Relaxed structures: amorphous Zr0.7P0.3O2.15 on 4H-SiC

The learned potential PET-MAD made the insulator by melting and quenching. DFT then relaxed each cell, the stacks only partly.

A periodic stack with two interfaces, and hydrogen caps where the channel is cut (C120H24O83P10Si120Zr23), relaxed in r2SCAN:
380
Lattice="9.2284 5.328 0 -9.2284 5.328 0 0 0 45.9546" pbc="T T T"
Si 1.528 2.66 0.02
Si -6.133 5.318 0
Si -3.078 5.319 -0.004
Si -1.555 7.963 0.037
Si -1.533 2.704 0.061
Si 4.636 7.974 0.065
C -0.007 1.761 0.61
C -7.695 4.447 0.607
C -4.604 4.428 0.647
C 1.526 4.442 0.628
C -1.522 4.469 0.649
C 4.611 4.46 0.588
C -6.148 7.104 0.613
C -3.102 7.101 0.636
C 0.02 7.121 0.597
C 3.085 7.09 0.634
C -1.547 9.761 0.598
C -3.055 1.769 0.654
Si 0 1.77 2.512
Si -4.61 4.439 2.519
Si -1.533 4.448 2.521
Si 1.535 4.442 2.51
Si 4.613 4.446 2.499
Si 7.688 4.439 2.507
Si -6.147 7.103 2.507
Si -3.085 7.101 2.516
Si 0.007 7.106 2.502
Si 3.076 7.098 2.515
Si 6.155 7.099 2.53
Si 1.536 9.767 2.505
C -1.538 0.888 3.142
C 1.538 0.888 3.142
C -6.152 3.552 3.142
C -3.076 3.552 3.142
C 0 3.552 3.142
C 3.076 3.552 3.142
C 6.152 3.552 3.142
C -4.614 6.216 3.142
C -1.538 6.216 3.142
C 1.538 6.216 3.142
C 4.614 6.216 3.142
C 0 8.88 3.142
Si -1.538 0.888 5.036
Si 1.538 0.888 5.036
Si -6.152 3.552 5.036
Si -3.076 3.552 5.036
Si 0 3.552 5.036
Si 3.076 3.552 5.036
Si 6.152 3.552 5.036
Si -4.614 6.216 5.036
Si -1.538 6.216 5.036
Si 1.538 6.216 5.036
Si 4.614 6.216 5.036
Si 0 8.88 5.036
C -3.076 1.776 5.666
C 0 1.776 5.666
C 3.076 1.776 5.666
C -7.69 4.44 5.666
C -4.614 4.44 5.666
C -1.538 4.44 5.666
C 1.538 4.44 5.666
C 4.614 4.44 5.666
C 7.69 4.44 5.666
C -3.076 7.104 5.666
C 0 7.104 5.666
C 3.076 7.104 5.666
Si -3.076 1.776 7.554
Si 0 1.776 7.554
Si 3.076 1.776 7.554
Si -7.69 4.44 7.554
Si -4.614 4.44 7.554
Si -1.538 4.44 7.554
Si 1.538 4.44 7.554
Si 4.614 4.44 7.554
Si 7.69 4.44 7.554
Si -3.076 7.104 7.554
Si 0 7.104 7.554
Si 3.076 7.104 7.554
C 0 0 8.178
C -4.614 2.664 8.178
C -1.538 2.664 8.178
C 1.538 2.664 8.178
C 4.614 2.664 8.178
C -6.152 5.328 8.178
C -3.076 5.328 8.178
C 0 5.328 8.178
C 3.076 5.328 8.178
C 6.152 5.328 8.178
C -1.538 7.992 8.178
C 1.538 7.992 8.178
Si 0 0 10.071
Si -4.614 2.664 10.071
Si -1.538 2.664 10.071
Si 1.538 2.664 10.071
Si 4.614 2.664 10.071
Si -6.152 5.328 10.071
Si -3.076 5.328 10.071
Si 0 5.328 10.071
Si 3.076 5.328 10.071
Si 6.152 5.328 10.071
Si -1.538 7.992 10.071
Si 1.538 7.992 10.071
C -3.076 1.776 10.702
C 0 1.776 10.702
C 3.076 1.776 10.702
C -7.69 4.44 10.702
C -4.614 4.44 10.702
C -1.538 4.44 10.702
C 1.538 4.44 10.702
C 4.614 4.44 10.702
C 7.69 4.44 10.702
C -3.076 7.104 10.702
C 0 7.104 10.702
C 3.076 7.104 10.702
H -3.076 1.776 11.772
H 0 1.776 11.772
H 3.076 1.776 11.772
H -7.69 4.44 11.772
H -4.614 4.44 11.772
H -1.538 4.44 11.772
H 1.538 4.44 11.772
H 4.614 4.44 11.772
H 7.69 4.44 11.772
H -3.076 7.104 11.772
H 0 7.104 11.772
H 3.076 7.104 11.772
H -3.076 1.776 15.632
H 0 1.776 15.632
H 3.076 1.776 15.632
H -7.69 4.44 15.632
H -4.614 4.44 15.632
H -1.538 4.44 15.632
H 1.538 4.44 15.632
H 4.614 4.44 15.632
H 7.69 4.44 15.632
H -3.076 7.104 15.632
H 0 7.104 15.632
H 3.076 7.104 15.632
C -3.076 1.776 16.702
C 0 1.776 16.702
C 3.076 1.776 16.702
C -7.69 4.44 16.702
C -4.614 4.44 16.702
C -1.538 4.44 16.702
C 1.538 4.44 16.702
C 4.614 4.44 16.702
C 7.69 4.44 16.702
C -3.076 7.104 16.702
C 0 7.104 16.702
C 3.076 7.104 16.702
Si 0 0 17.333
Si -4.614 2.664 17.333
Si -1.538 2.664 17.333
Si 1.538 2.664 17.333
Si 4.614 2.664 17.333
Si -6.152 5.328 17.333
Si -3.076 5.328 17.333
Si 0 5.328 17.333
Si 3.076 5.328 17.333
Si 6.152 5.328 17.333
Si -1.538 7.992 17.333
Si 1.538 7.992 17.333
C 0 0 19.227
C -4.614 2.664 19.227
C -1.538 2.664 19.227
C 1.538 2.664 19.227
C 4.614 2.664 19.227
C -6.152 5.328 19.227
C -3.076 5.328 19.227
C 0 5.328 19.227
C 3.076 5.328 19.227
C 6.152 5.328 19.227
C -1.538 7.992 19.227
C 1.538 7.992 19.227
Si -3.076 1.776 19.85
Si 0 1.776 19.85
Si 3.076 1.776 19.85
Si -7.69 4.44 19.85
Si -4.614 4.44 19.85
Si -1.538 4.44 19.85
Si 1.538 4.44 19.85
Si 4.614 4.44 19.85
Si 7.69 4.44 19.85
Si -3.076 7.104 19.85
Si 0 7.104 19.85
Si 3.076 7.104 19.85
C -3.076 1.776 21.738
C 0 1.776 21.738
C 3.076 1.776 21.738
C -7.69 4.44 21.738
C -4.614 4.44 21.738
C -1.538 4.44 21.738
C 1.538 4.44 21.738
C 4.614 4.44 21.738
C 7.69 4.44 21.738
C -3.076 7.104 21.738
C 0 7.104 21.738
C 3.076 7.104 21.738
Si -1.538 0.888 22.369
Si 1.538 0.888 22.369
Si -6.152 3.552 22.369
Si -3.076 3.552 22.369
Si 0 3.552 22.369
Si 3.076 3.552 22.369
Si 6.152 3.552 22.369
Si -4.614 6.216 22.369
Si -1.538 6.216 22.369
Si 1.538 6.216 22.369
Si 4.614 6.216 22.369
Si 0 8.88 22.369
C -1.538 0.888 24.262
C 1.538 0.888 24.262
C -6.152 3.552 24.262
C -3.076 3.552 24.262
C 0 3.552 24.262
C 3.076 3.552 24.262
C 6.152 3.552 24.262
C -4.614 6.216 24.262
C -1.538 6.216 24.262
C 1.538 6.216 24.262
C 4.614 6.216 24.262
C 0 8.88 24.262
Si 1.535 4.439 24.849
Si -3.078 1.777 24.906
Si -0.004 1.775 24.88
Si -7.689 4.443 24.885
Si -4.618 4.435 24.898
Si -1.541 4.434 24.895
Si 4.62 4.442 24.879
Si -6.147 7.095 24.861
Si -3.078 7.11 24.912
Si -0.008 7.108 24.897
Si 3.08 7.101 24.909
Si -1.541 9.762 24.922
C 1.53 4.426 26.709
C -6.148 7.09 26.736
C -0.007 1.774 26.77
C -4.632 4.436 26.777
C -1.543 4.43 26.784
C 4.614 4.444 26.764
C -7.692 4.456 26.761
C -3.09 7.119 26.847
C -0.014 7.106 26.787
C 3.074 7.093 26.844
C 6.143 7.105 26.783
C -1.553 9.758 26.841
Si 1.536 2.65 27.258
Si 3.06 5.292 27.33
Si -1.546 2.651 27.432
Si 4.579 2.679 27.352
Si -6.155 5.323 27.411
Si -3.088 5.309 27.406
Si 0 5.306 27.352
Si 9.22 5.327 27.399
Si 1.527 8.024 27.385
Si -4.598 2.676 27.475
Si 6.135 5.346 27.466
Si -1.537 7.984 27.507
O 1.769 2.679 28.944
O 0.055 0.082 29.025
O 2.965 4.952 28.999
O -3.139 5.289 29.004
O 0.15 5.29 28.977
O 1.454 8.123 29.009
O -1.528 2.537 29.05
O -4.509 2.768 29.102
O 4.295 2.841 29.069
O -6.174 5.386 29.076
O 6.046 5.396 29.086
O -1.488 7.883 29.181
P 2.948 3.517 29.607
Zr 0.467 6.819 30.124
Zr -2.764 1.691 30.357
Zr -4.394 4.638 30.427
Zr -7.852 5.768 30.415
O 2.727 3.458 31.042
Zr -2.784 7.915 30.956
O -3.859 6.432 31.232
O -3.325 3.342 31.326
O 1.958 6.58 31.352
O -1.013 6.557 31.544
O 0.864 1.766 31.709
O -6.226 4.949 31.698
O 7.46 6.065 31.756
O 5.242 3.947 31.867
O 0.702 9.708 31.958
P -7.208 4.527 32.863
O -1.929 8.233 32.864
P -1.044 7.005 33.079
Zr 1.769 2.936 33.201
P 4.492 3.719 33.206
O 3.262 4.673 33.178
Zr 2.269 6.49 33.238
O 4.571 7.003 33.212
O 3.789 2.356 33.256
O 0.746 4.676 33.323
Zr -0.643 0.542 33.411
O 2.513 8.606 33.52
O 0.343 7.296 33.585
O -7.572 5.673 33.799
O -1.733 5.936 33.909
O -0.137 2.393 34.148
O -2.876 3.421 34.081
P -3.635 2.12 34.232
O 5.324 3.978 34.425
O 6.637 6.363 34.567
Zr -0.927 4.197 34.657
O -0.895 9.836 34.788
O 2.255 3.377 35.348
O 2.848 5.9 35.527
O 4.676 7.66 35.572
Zr 6.716 4.466 35.914
O 0.529 5.102 35.922
P 1.938 4.605 36.15
P 3.998 6.567 36.465
O -1.666 3.981 36.634
O 4.986 5.52 36.839
O -2.858 8.045 36.906
O 7.575 5.384 37.502
O 3.254 7.288 37.54
O 2.393 4.569 37.586
P -1.468 4.17 38.13
O -0.116 4.71 38.557
O -2.504 5.211 38.666
Zr -3.067 7.36 38.67
O -1.639 2.831 38.863
Zr 7.726 6.155 39.203
O -4.278 3.073 39.43
O -4.779 6.223 39.437
O 1.814 2.6 39.525
O 5.131 3.624 39.49
O -1.415 8.109 39.505
Zr 1.613 4.52 39.554
Zr 3.134 7.648 39.583
O 2.081 9.302 39.649
O 1.236 6.788 39.703
O 0.131 0.105 39.842
O 3.628 5.504 39.941
Zr -6.759 6.077 40.201
P 4.886 4.772 40.422
Zr -3.702 4.574 40.478
O 6.09 5.725 40.52
Zr 0.253 8.457 40.457
O -1.893 4.574 41.487
O -5.431 4.928 41.502
O 1.752 4.618 41.771
O 2.721 7.57 41.811
O 2.653 1.829 41.852
O 4.636 4.273 41.882
O -2.967 7.117 41.983
O -3.896 3.038 42.061
O -8.108 4.766 42.133
O -0.089 7.024 42.06
O -1.223 9.493 42.211
O -0.856 1.231 42.32
P 9.024 5.231 42.729
Zr -1.65 5.842 42.907
Zr 1.577 6.344 42.926
Zr 2.798 3.294 42.997
Zr -5.73 3.725 43.038
Zr -2.987 8.703 43.049
Zr -2.748 1.909 43.127
O 6.2 5.409 44.24
O 4.588 2.839 44.278
O -3.001 5.314 44.332
O 2.903 5.269 44.269
O 0.015 5.466 44.277
O 1.799 7.974 44.294
O -0.084 10.55 44.281
O 1.539 2.673 44.361
O -1.617 2.811 44.391
O -6.073 5.201 44.351
O -1.705 7.877 44.36
O 4.729 7.893 44.379
Si 4.603 2.678 45.949
Si 0.006 5.342 45.936
Si 3.05 5.323 45.92
Si 6.155 5.347 45.932
Si 1.584 8.003 45.933
Si -0.006 10.64 45.949

A periodic stack with two interfaces, and hydrogen caps where the channel is cut (C120H24O83P10Si120Zr23), relaxed in r2SCAN:
380
Lattice="9.2284 5.328 0 -9.2284 5.328 0 0 0 46.1414" pbc="T T T"
Si 1.516 2.678 0
Si -0.047 5.337 0.022
Si -6.18 5.353 0.004
Si -1.552 2.698 0.073
Si 4.603 2.669 0.059
Si -3.091 5.32 0.136
Si 6.162 5.348 0.065
C -0.01 7.122 0.543
C -3.08 1.804 0.642
C -0.02 1.793 0.623
C 3.06 1.8 0.648
C -4.642 4.433 0.601
C 1.519 4.465 0.571
C -3.08 7.11 0.629
C 3.064 7.11 0.588
C 1.517 9.773 0.589
C 4.62 4.439 0.655
C -1.544 4.454 0.719
C 7.698 4.461 0.65
Si -3.078 1.782 2.523
Si -0.005 1.774 2.515
Si 3.071 1.78 2.521
Si -4.625 4.432 2.51
Si 1.536 4.446 2.497
Si 4.615 4.439 2.526
Si 7.697 4.443 2.52
Si -3.074 7.108 2.525
Si 0.003 7.109 2.481
Si 3.073 7.107 2.485
Si 1.531 9.764 2.488
Si -1.535 4.44 2.565
C -1.538 0.888 3.142
C 1.538 0.888 3.142
C -6.152 3.552 3.142
C -3.076 3.552 3.142
C 0 3.552 3.142
C 3.076 3.552 3.142
C 6.152 3.552 3.142
C -4.614 6.216 3.142
C -1.538 6.216 3.142
C 1.538 6.216 3.142
C 4.614 6.216 3.142
C 0 8.88 3.142
Si -1.538 0.888 5.036
Si 1.538 0.888 5.036
Si -6.152 3.552 5.036
Si -3.076 3.552 5.036
Si 0 3.552 5.036
Si 3.076 3.552 5.036
Si 6.152 3.552 5.036
Si -4.614 6.216 5.036
Si -1.538 6.216 5.036
Si 1.538 6.216 5.036
Si 4.614 6.216 5.036
Si 0 8.88 5.036
C -3.076 1.776 5.666
C 0 1.776 5.666
C 3.076 1.776 5.666
C -7.69 4.44 5.666
C -4.614 4.44 5.666
C -1.538 4.44 5.666
C 1.538 4.44 5.666
C 4.614 4.44 5.666
C 7.69 4.44 5.666
C -3.076 7.104 5.666
C 0 7.104 5.666
C 3.076 7.104 5.666
Si -3.076 1.776 7.554
Si 0 1.776 7.554
Si 3.076 1.776 7.554
Si -7.69 4.44 7.554
Si -4.614 4.44 7.554
Si -1.538 4.44 7.554
Si 1.538 4.44 7.554
Si 4.614 4.44 7.554
Si 7.69 4.44 7.554
Si -3.076 7.104 7.554
Si 0 7.104 7.554
Si 3.076 7.104 7.554
C 0 0 8.178
C -4.614 2.664 8.178
C -1.538 2.664 8.178
C 1.538 2.664 8.178
C 4.614 2.664 8.178
C -6.152 5.328 8.178
C -3.076 5.328 8.178
C 0 5.328 8.178
C 3.076 5.328 8.178
C 6.152 5.328 8.178
C -1.538 7.992 8.178
C 1.538 7.992 8.178
Si 0 0 10.071
Si -4.614 2.664 10.071
Si -1.538 2.664 10.071
Si 1.538 2.664 10.071
Si 4.614 2.664 10.071
Si -6.152 5.328 10.071
Si -3.076 5.328 10.071
Si 0 5.328 10.071
Si 3.076 5.328 10.071
Si 6.152 5.328 10.071
Si -1.538 7.992 10.071
Si 1.538 7.992 10.071
C -3.076 1.776 10.702
C 0 1.776 10.702
C 3.076 1.776 10.702
C -7.69 4.44 10.702
C -4.614 4.44 10.702
C -1.538 4.44 10.702
C 1.538 4.44 10.702
C 4.614 4.44 10.702
C 7.69 4.44 10.702
C -3.076 7.104 10.702
C 0 7.104 10.702
C 3.076 7.104 10.702
H -3.076 1.776 11.772
H 0 1.776 11.772
H 3.076 1.776 11.772
H -7.69 4.44 11.772
H -4.614 4.44 11.772
H -1.538 4.44 11.772
H 1.538 4.44 11.772
H 4.614 4.44 11.772
H 7.69 4.44 11.772
H -3.076 7.104 11.772
H 0 7.104 11.772
H 3.076 7.104 11.772
H -3.076 1.776 15.632
H 0 1.776 15.632
H 3.076 1.776 15.632
H -7.69 4.44 15.632
H -4.614 4.44 15.632
H -1.538 4.44 15.632
H 1.538 4.44 15.632
H 4.614 4.44 15.632
H 7.69 4.44 15.632
H -3.076 7.104 15.632
H 0 7.104 15.632
H 3.076 7.104 15.632
C -3.076 1.776 16.702
C 0 1.776 16.702
C 3.076 1.776 16.702
C -7.69 4.44 16.702
C -4.614 4.44 16.702
C -1.538 4.44 16.702
C 1.538 4.44 16.702
C 4.614 4.44 16.702
C 7.69 4.44 16.702
C -3.076 7.104 16.702
C 0 7.104 16.702
C 3.076 7.104 16.702
Si 0 0 17.333
Si -4.614 2.664 17.333
Si -1.538 2.664 17.333
Si 1.538 2.664 17.333
Si 4.614 2.664 17.333
Si -6.152 5.328 17.333
Si -3.076 5.328 17.333
Si 0 5.328 17.333
Si 3.076 5.328 17.333
Si 6.152 5.328 17.333
Si -1.538 7.992 17.333
Si 1.538 7.992 17.333
C 0 0 19.227
C -4.614 2.664 19.227
C -1.538 2.664 19.227
C 1.538 2.664 19.227
C 4.614 2.664 19.227
C -6.152 5.328 19.227
C -3.076 5.328 19.227
C 0 5.328 19.227
C 3.076 5.328 19.227
C 6.152 5.328 19.227
C -1.538 7.992 19.227
C 1.538 7.992 19.227
Si -3.076 1.776 19.85
Si 0 1.776 19.85
Si 3.076 1.776 19.85
Si -7.69 4.44 19.85
Si -4.614 4.44 19.85
Si -1.538 4.44 19.85
Si 1.538 4.44 19.85
Si 4.614 4.44 19.85
Si 7.69 4.44 19.85
Si -3.076 7.104 19.85
Si 0 7.104 19.85
Si 3.076 7.104 19.85
C -3.076 1.776 21.738
C 0 1.776 21.738
C 3.076 1.776 21.738
C -7.69 4.44 21.738
C -4.614 4.44 21.738
C -1.538 4.44 21.738
C 1.538 4.44 21.738
C 4.614 4.44 21.738
C 7.69 4.44 21.738
C -3.076 7.104 21.738
C 0 7.104 21.738
C 3.076 7.104 21.738
Si -1.538 0.888 22.369
Si 1.538 0.888 22.369
Si -6.152 3.552 22.369
Si -3.076 3.552 22.369
Si 0 3.552 22.369
Si 3.076 3.552 22.369
Si 6.152 3.552 22.369
Si -4.614 6.216 22.369
Si -1.538 6.216 22.369
Si 1.538 6.216 22.369
Si 4.614 6.216 22.369
Si 0 8.88 22.369
C -1.538 0.888 24.262
C 1.538 0.888 24.262
C -6.152 3.552 24.262
C -3.076 3.552 24.262
C 0 3.552 24.262
C 3.076 3.552 24.262
C 6.152 3.552 24.262
C -4.614 6.216 24.262
C -1.538 6.216 24.262
C 1.538 6.216 24.262
C 4.614 6.216 24.262
C 0 8.88 24.262
Si 0.005 1.759 24.892
Si 3.071 1.782 24.907
Si -4.614 4.435 24.889
Si -1.534 4.444 24.888
Si 1.538 4.437 24.878
Si 4.623 4.428 24.896
Si -3.075 7.099 24.889
Si 0.002 7.106 24.884
Si 3.088 7.11 24.893
Si 6.142 7.087 24.894
Si -1.531 9.769 24.912
Si 1.534 9.764 24.879
C 0.015 1.73 26.79
C 3.051 1.78 26.842
C -4.613 4.434 26.768
C -1.517 4.431 26.785
C 1.548 4.436 26.754
C 4.637 4.391 26.785
C 6.139 7.049 26.768
C -3.065 7.076 26.773
C 0.018 7.106 26.767
C 3.113 7.107 26.787
C -1.513 9.752 26.808
C 1.54 9.751 26.755
Si -1.545 2.611 27.297
Si 3.119 5.309 27.336
Si 1.567 7.991 27.348
Si 1.485 2.69 27.394
Si -6.171 5.299 27.369
Si -3.07 5.301 27.372
Si 0.029 5.342 27.394
Si -4.596 7.948 27.43
Si -1.525 7.967 27.4
Si -4.562 2.668 27.466
Si 6.167 5.27 27.467
Si 0.027 10.604 27.487
O -1.609 2.555 28.887
O -3.141 5.213 29.05
O -6.238 5.253 29.01
O 3.14 5.36 28.953
O 0.207 5.477 29.021
O -1.577 7.931 29.029
O 1.631 8 29.027
O -4.357 2.818 29.091
O 1.233 2.863 29.075
O 6.169 5.03 29.089
O -4.487 7.766 29.087
O 0.198 10.453 29.138
Zr 1.756 6.15 30.075
Zr -2.73 3.365 30.248
Zr -4.699 5.918 30.271
Zr -2.824 8.763 30.321
P 0.793 3.11 30.533
Zr 1.364 9.538 30.513
O -0.63 3.419 30.915
O 1.644 4.286 31.194
O 1.395 1.949 31.348
O 6.173 7.004 31.345
O -6.255 5.049 31.438
O 3.674 6.42 31.355
O -3.87 7.339 31.499
O -3.604 4.815 31.633
O 1.485 7.519 31.569
O -1.364 8.591 31.778
O 5.427 4.649 31.898
P 5.083 6.12 31.869
O 0.843 9.728 32.604
Zr 1.988 3.054 33.073
Zr -3.518 6.378 33.272
Zr 2.571 6.852 33.258
O 4.902 6.452 33.397
Zr -6.666 5.108 33.467
O -1.621 5.569 33.477
O -5.651 6.94 33.456
O -5.71 3.319 33.572
O 3.018 4.72 33.576
Zr -0.677 8.662 33.584
O 1.012 1.379 33.781
O 0.249 3.941 33.767
O -2.177 3.095 33.924
O -2.898 8.229 34.088
P -1.196 4.252 34.171
O 0.773 7.21 34.193
Zr 4.949 4.434 34.551
O 8.344 5.205 34.562
Zr -4.079 2.695 34.864
O -3.965 4.928 34.893
P 0.354 0.676 35.014
O -7.762 4.973 35.345
O 3.107 6.992 35.391
O 5.717 5.933 35.62
O -1.223 4.542 35.7
O 3.85 3.563 35.901
O 0.117 1.802 35.976
O -0.62 8.044 36.125
Zr 1.337 6.93 36.248
O -3.548 2.903 36.787
Zr -3.163 5.028 36.932
O 1.315 5.04 36.92
O -2.67 7.049 37.106
P -1.638 8.146 37.283
Zr -0.363 3.38 37.395
O 6.969 4.19 37.438
Zr 3.068 3.988 37.676
O -4.963 5.481 37.721
Zr 6.146 6.181 37.674
O 1.522 8.162 37.859
O 4.223 5.447 38.007
O -1.194 1.651 38.117
O -1.762 4.5 38.193
O 1.172 2.965 38.624
O -0.809 7.756 38.609
O 4.01 2.448 38.715
P -5.386 6.274 38.976
P 0.59 8.482 39.05
O 0.173 9.94 39.135
O -6.808 5.949 39.344
Zr 0.436 1.275 39.677
O 5.967 6.393 39.716
O -4.405 5.791 40.084
O 1.141 7.865 40.293
O -1.241 2.272 40.634
P -2.649 1.813 40.903
O -3.63 2.966 41.245
O 0.82 1.063 41.582
Zr -4.141 4.856 41.818
O -6.062 4.49 42.14
O 6.543 6.184 42.137
O 3.102 6.788 42.128
O -0.103 9.041 42.269
Zr 1.827 8.28 42.374
O 3.314 2.386 42.452
O -1.936 4.536 42.503
O 5.38 3.903 42.59
O -3.661 6.713 42.594
P -4.504 7.915 43.011
Zr 1.818 1.166 43.258
Zr 7.668 4.449 43.252
Zr 4.556 6.155 43.279
P -1.668 4.467 43.96
O -0.065 0.112 44.442
O 4.668 7.809 44.448
O 1.59 8.032 44.385
O 1.427 2.613 44.523
O -1.575 3.006 44.53
O -0.392 5.211 44.48
O 3.288 5.27 44.514
O -6.252 5.448 44.533
O -1.655 8.229 44.501
O -2.929 5.131 44.621
O 6.212 5.418 44.591
O -4.617 7.915 44.56
Si 1.546 8.007 46.014
Si -0.016 0.026 46.107
Si 3.098 5.326 46.123
Si -1.562 8.038 46.112
Si 4.607 7.972 46.082
